Relaxed surfaces of Cs2InSbCl6 (Fm-3m)

Miller indices refer to the conventional cell with roughly a = 11.1 Å. A slab's termination, or an adsorbate's site, needn't be the most stable one. Unless it was free, the lattice is the bulk crystal's, which may come from another functional.

A (111) slab (24 Cl, 8 Cs, 4 In and 4 Sb atoms), relaxed in r2SCAN with the first 18 atoms held:
40
Lattice="7.9098 0 0 0 13.7001 0 0 0 29.2966" pbc="T T F"
Cs 0 0 13.034
Cl 3.955 0.112 12.954
Cl 2.075 3.369 12.954
Cl 5.835 3.369 12.954
Cs 3.955 6.85 13.034
Cl 0 6.962 12.954
Cl 1.88 10.219 12.954
Cl 6.029 10.219 12.954
In 0 4.567 14.648
In 3.955 11.417 14.648
Cl 0 2.171 16.342
Cs 3.955 2.283 16.263
Cl 2.075 5.764 16.342
Cl 5.835 5.764 16.342
Cl 3.955 9.021 16.342
Cs 0 9.133 16.263
Cl 1.88 12.615 16.342
Cl 6.029 12.615 16.342
In 0 0.044 8.245
Cl 1.885 1.25 9.916
Cl 6.025 1.25 9.916
Cl 0 11.561 9.877
Cl 1.869 7.861 10.044
Cl 6.041 7.861 10.044
Cl 3.955 4.56 10.109
Cs 0 4.601 10.183
Cs 3.955 11.345 10.315
Sb 0 8.997 11.33
Sb 3.955 2.394 11.39
Sb 0 13.589 17.907
Sb 3.955 6.987 17.966
Cs 0 4.639 18.982
Cs 3.955 11.382 19.113
Cl 0 11.424 19.188
Cl 2.086 8.122 19.253
Cl 5.824 8.122 19.253
Cl 2.07 1.033 19.381
Cl 5.84 1.033 19.381
Cl 3.955 4.423 19.42
In 3.955 2.24 21.051

A (111) slab (12 Cl, 4 Cs, 2 In and 2 Sb atoms), relaxed in r2SCAN with the first 10 atoms held:
20
Lattice="7.9098 0 0 -3.9549 6.8501 0 0 0 27.682" pbc="T T F"
Cl 0 2.396 11.34
Cl -1.88 5.652 11.34
Cl 1.88 5.652 11.34
Cs 3.955 2.283 11.419
In 0 0 13.034
Cs 0 4.567 14.648
Cl 2.075 1.198 14.728
Cl 5.835 1.198 14.728
Cl 3.955 4.455 14.728
Sb 3.955 2.283 16.263
Cl -1.86 3.493 8.224
Cl 1.86 3.493 8.224
Cl 0 6.714 8.224
Cs 0 0 8.546
Sb 0 4.567 9.515
Cs 0 0 17.327
Cl -1.89 3.475 17.747
Cl 1.89 3.475 17.747
Cl 0 6.749 17.747
In 0 4.567 19.432

A (100) slab (18 Cl, 6 Cs, 3 In and 3 Sb atoms), relaxed in r2SCAN with the first 10 atoms held:
30
Lattice="7.9098 0 0 0 7.9098 0 0 0 30.5" pbc="T T F"
Cl 3.955 3.955 13.783
Cs 3.955 0 13.92
Cs 0 3.955 13.92
Cl 0 0 14.058
Sb 0 0 16.717
Cl 1.88 1.88 16.717
Cl 6.029 1.88 16.717
In 3.955 3.955 16.717
Cl 1.88 6.029 16.717
Cl 6.029 6.029 16.717
Cl 0 0 8.147
Cl 3.955 3.955 8.442
Cs 3.955 0 8.804
Cs 0 3.955 8.804
In 0 0 10.921
Cl 2.076 2.076 11.121
Cl 5.833 2.076 11.121
Sb 3.955 3.955 11.104
Cl 2.076 5.833 11.121
Cl 5.833 5.833 11.121
Cl 0 0 19.413
Cs 3.955 0 19.518
Cs 0 3.955 19.518
Cl 3.955 3.955 19.628
Cl 2.113 2.113 21.814
Cl 5.797 2.113 21.814
Cl 2.113 5.797 21.814
Cl 5.797 5.797 21.814
Sb 3.955 3.955 22.087
In 0 0 22.361

A (210) slab (30 Cl, 10 Cs, 5 In and 5 Sb atoms), relaxed in r2SCAN with the first 20 atoms held:
50
Lattice="11.1861 0 0 -5.593 12.5064 0 0 0 29.9528" pbc="T T F"
Cs -2.797 6.253 13.131
Cs 2.797 6.253 13.131
Cl 5.593 12.384 13.07
Cl 5.593 0.123 13.193
Cl 5.593 8.816 14.259
In 0 2.501 14.382
Cl 2.934 2.501 14.382
Sb 5.593 2.501 14.382
Cl 8.252 2.501 14.382
Cl 0 8.693 14.505
Cl 5.593 4.88 15.571
Cs -2.797 11.256 15.632
Cs 2.797 11.256 15.632
Cl 0 5.125 15.694
Cl 5.593 1.312 16.76
Cl -2.659 7.504 16.883
Sb 0 7.504 16.883
Cl 2.659 7.504 16.883
In 5.593 7.504 16.883
Cl 0 1.189 17.006
Cl 0 2.475 8.633
In 5.593 5.115 9.374
Sb 0 4.786 9.525
Cl 5.593 11.446 9.714
Cl 2.604 4.658 9.823
Cl 8.582 4.658 9.823
Cs 2.577 1.179 10.933
Cs 8.609 1.179 10.933
Cl 5.593 7.294 10.944
Cl 0 7.09 11.087
In 0 9.843 11.677
Cl 0 3.766 11.775
Cl 5.593 3.58 11.945
Sb 5.593 10.031 11.864
Cl -2.95 10.161 12.134
Cl 2.95 10.161 12.134
Cl 5.593 10.231 17.931
Cs 2.603 3.778 18.012
Cs 8.583 3.778 18.012
Cl 0 10.02 18.234
Cl -2.921 12.464 19.141
Cl 2.921 12.464 19.141
Cl 0 6.301 19.18
Sb 0 0.051 19.434
In 5.593 0.088 19.408
Cl 5.593 6.41 19.587
Cs -3.15 8.864 20.069
Cs 3.15 8.864 20.069
Cl 0 2.437 20.361
Cl 5.593 10.999 21.542

A (110) slab (18 Cl, 6 Cs, 3 In and 3 Sb atoms), relaxed in r2SCAN with the first 14 atoms held:
30
Lattice="7.9098 0 0 0 11.1861 0 0 0 28.0504" pbc="T T F"
Cl 2.075 0 11.951
Cl 5.835 0 11.951
Cl 1.88 5.593 12.145
Cl 6.029 5.593 12.145
In 0 0 14.025
Cs 3.955 2.797 14.025
Cl 0 2.934 14.025
Sb 0 5.593 14.025
Cl 0 8.252 14.025
Cs 3.955 8.39 14.025
Cl 1.88 5.593 15.906
Cl 6.029 5.593 15.906
Cl 2.075 0 16.1
Cl 5.835 0 16.1
Cl 1.979 0 8.326
Cl 5.931 0 8.326
Sb 3.955 0 9.944
In 3.955 5.593 10.063
Cs 0 2.317 10.283
Cl 3.955 2.686 10.298
Cl 3.955 8.5 10.298
Cs 0 8.869 10.283
Cs 0 2.317 17.767
Cl 3.955 2.686 17.752
Cl 3.955 8.5 17.752
Cs 0 8.869 17.767
In 3.955 5.593 17.987
Sb 3.955 0 18.107
Cl 1.979 0 19.724
Cl 5.931 0 19.724
